Relaxed point defects in Ta2Hf3Si3 (P63/mcm)

Each is one defect in a periodic cell, named by the atoms that it adds and removes. Nearby atoms may have rearranged, and its site needn't be the most stable one. Unless it was free, the lattice is the bulk crystal's, which may come from another functional.

One Hf vacancy (Hf17Si18Ta12), relaxed in r2SCAN:
47
Lattice="3.8732 -6.7086 5.33 -7.7464 0 5.33 -3.8732 -6.7086 -5.33" pbc="T T T"
Si -1.526 -10.763 -1.298
Hf -2.895 -8.384 -1.33
Si -8.57 -6.709 -1.324
Hf -5.835 -6.709 -1.33
Hf -2.895 -5.034 -1.33
Si -1.526 -2.654 -1.298
Ta -3.872 -11.174 0.001
Ta -3.872 -2.243 0.001
Hf -0.985 -11.753 1.343
Si -6.224 -10.761 1.34
Si -2.338 -9.36 1.325
Hf -4.853 -8.381 1.328
Si -7.026 -6.709 1.34
Si 0.819 -6.709 1.341
Hf -4.853 -5.036 1.328
Si -2.338 -4.057 1.325
Si -6.224 -2.656 1.34
Hf -0.985 -1.664 1.343
Hf -1.902 -6.709 1.351
Ta -3.87 -11.186 2.66
Ta -7.739 -8.953 2.68
Ta 0.01 -8.959 2.666
Ta -7.739 -4.464 2.68
Ta 0.01 -4.458 2.666
Ta -3.87 -2.231 2.66
Hf -6.766 -11.732 4
Si -1.531 -10.779 4.002
Si -5.404 -9.355 3.974
Hf -2.889 -8.408 3.995
Si -8.559 -6.709 3.994
Hf -5.828 -6.709 4.011
Si -0.809 -6.709 4
Hf 1.93 -6.709 3.995
Hf -2.889 -5.009 3.995
Si -5.404 -4.062 3.974
Si -1.531 -2.638 4.002
Hf -6.766 -1.685 4
Ta -3.872 -11.179 5.324
Ta -7.731 -8.95 5.346
Ta -7.731 -4.467 5.346
Ta -3.872 -2.238 5.324
Hf -1.941 -6.709 6.649
Si -6.193 -10.886 6.665
Hf -4.876 -8.432 6.667
Si 0.789 -6.709 6.656
Hf -4.876 -4.985 6.667
Si -6.193 -2.531 6.665

One Ta vacancy (Hf18Si18Ta11), relaxed in r2SCAN:
47
Lattice="3.8732 -6.7086 5.33 -7.7464 0 5.33 -3.8732 -6.7086 -5.33" pbc="T T T"
Si -1.518 -10.752 -1.338
Hf -2.899 -8.406 -1.343
Si -8.567 -6.706 -1.324
Hf -5.837 -6.714 -1.335
Hf -2.881 -5.022 -1.326
Si -1.53 -2.641 -1.328
Ta -3.845 -11.165 0
Ta -7.746 -8.945 0.04
Ta 0 -4.505 0
Hf -0.983 -11.724 1.343
Si -6.225 -10.771 1.328
Si -2.324 -9.356 1.338
Hf -4.838 -8.411 1.326
Hf -9.663 -6.693 1.326
Si -6.925 -6.714 1.328
Hf -1.916 -6.703 1.343
Si 0.806 -6.727 1.338
Hf -4.851 -5.005 1.335
Si -2.344 -4.066 1.324
Si -6.222 -2.645 1.324
Hf -0.987 -1.698 1.335
Ta 0 -8.945 2.554
Ta -3.873 -11.175 2.665
Ta -7.752 -4.476 2.665
Ta 0.005 -4.476 2.665
Ta -3.873 -2.236 2.665
Ta -7.746 -8.945 2.776
Hf -6.763 -11.724 3.987
Si -1.522 -10.771 4.002
Si -5.423 -9.356 3.992
Hf -2.909 -8.411 4.004
Si -8.552 -6.727 3.992
Hf -5.831 -6.703 3.987
Si -0.821 -6.714 4.002
Hf 1.916 -6.693 4.004
Hf -2.896 -5.005 3.995
Si -5.402 -4.066 4.006
Si -1.524 -2.645 4.006
Hf -6.76 -1.698 3.995
Ta -3.901 -11.165 5.33
Ta 0 -8.945 5.29
Si -6.229 -10.752 6.668
Hf -4.848 -8.406 6.673
Hf -1.909 -6.714 6.665
Si 0.82 -6.706 6.654
Hf -4.865 -5.022 6.656
Si -6.216 -2.641 6.658

One Si vacancy (Hf18Si17Ta12), relaxed in r2SCAN:
47
Lattice="3.8732 -6.7086 5.33 -7.7464 0 5.33 -3.8732 -6.7086 -5.33" pbc="T T T"
Hf -5.841 -6.709 -1.379
Si -1.532 -10.759 -1.333
Hf -2.904 -8.387 -1.332
Si -8.547 -6.709 -1.328
Hf -2.904 -5.03 -1.332
Si -1.532 -2.658 -1.333
Ta -3.888 -11.165 -0.005
Ta 0.002 -8.957 0.013
Ta 0.002 -4.46 0.013
Ta -3.888 -2.253 -0.005
Hf -0.976 -11.731 1.332
Si -6.234 -10.766 1.33
Si -2.366 -9.348 1.333
Hf -4.892 -8.359 1.333
Hf -9.419 -6.709 1.339
Hf -1.904 -6.709 1.321
Si 0.815 -6.709 1.344
Hf -4.892 -5.058 1.333
Si -2.366 -4.07 1.333
Si -6.234 -2.651 1.33
Hf -0.976 -1.686 1.332
Ta -3.885 -11.166 2.652
Ta -7.737 -8.956 2.674
Ta 0.003 -8.954 2.663
Ta -7.737 -4.461 2.674
Ta 0.003 -4.464 2.663
Ta -3.885 -2.251 2.652
Hf -6.77 -11.714 3.99
Si -1.534 -10.789 3.984
Si -5.401 -9.347 4.009
Hf -2.894 -8.412 4.001
Si -8.539 -6.709 3.988
Hf -5.831 -6.709 4.043
Si -0.82 -6.709 4.005
Hf 1.915 -6.709 3.988
Hf -2.894 -5.005 4.001
Si -5.401 -4.07 4.009
Si -1.534 -2.628 3.984
Hf -6.77 -1.703 3.99
Ta -3.865 -11.173 5.321
Ta -3.865 -2.244 5.321
Si 0.802 -6.709 6.634
Si -6.203 -10.802 6.66
Hf -4.866 -8.411 6.656
Hf -1.933 -6.709 6.667
Hf -4.866 -5.007 6.656
Si -6.203 -2.616 6.66
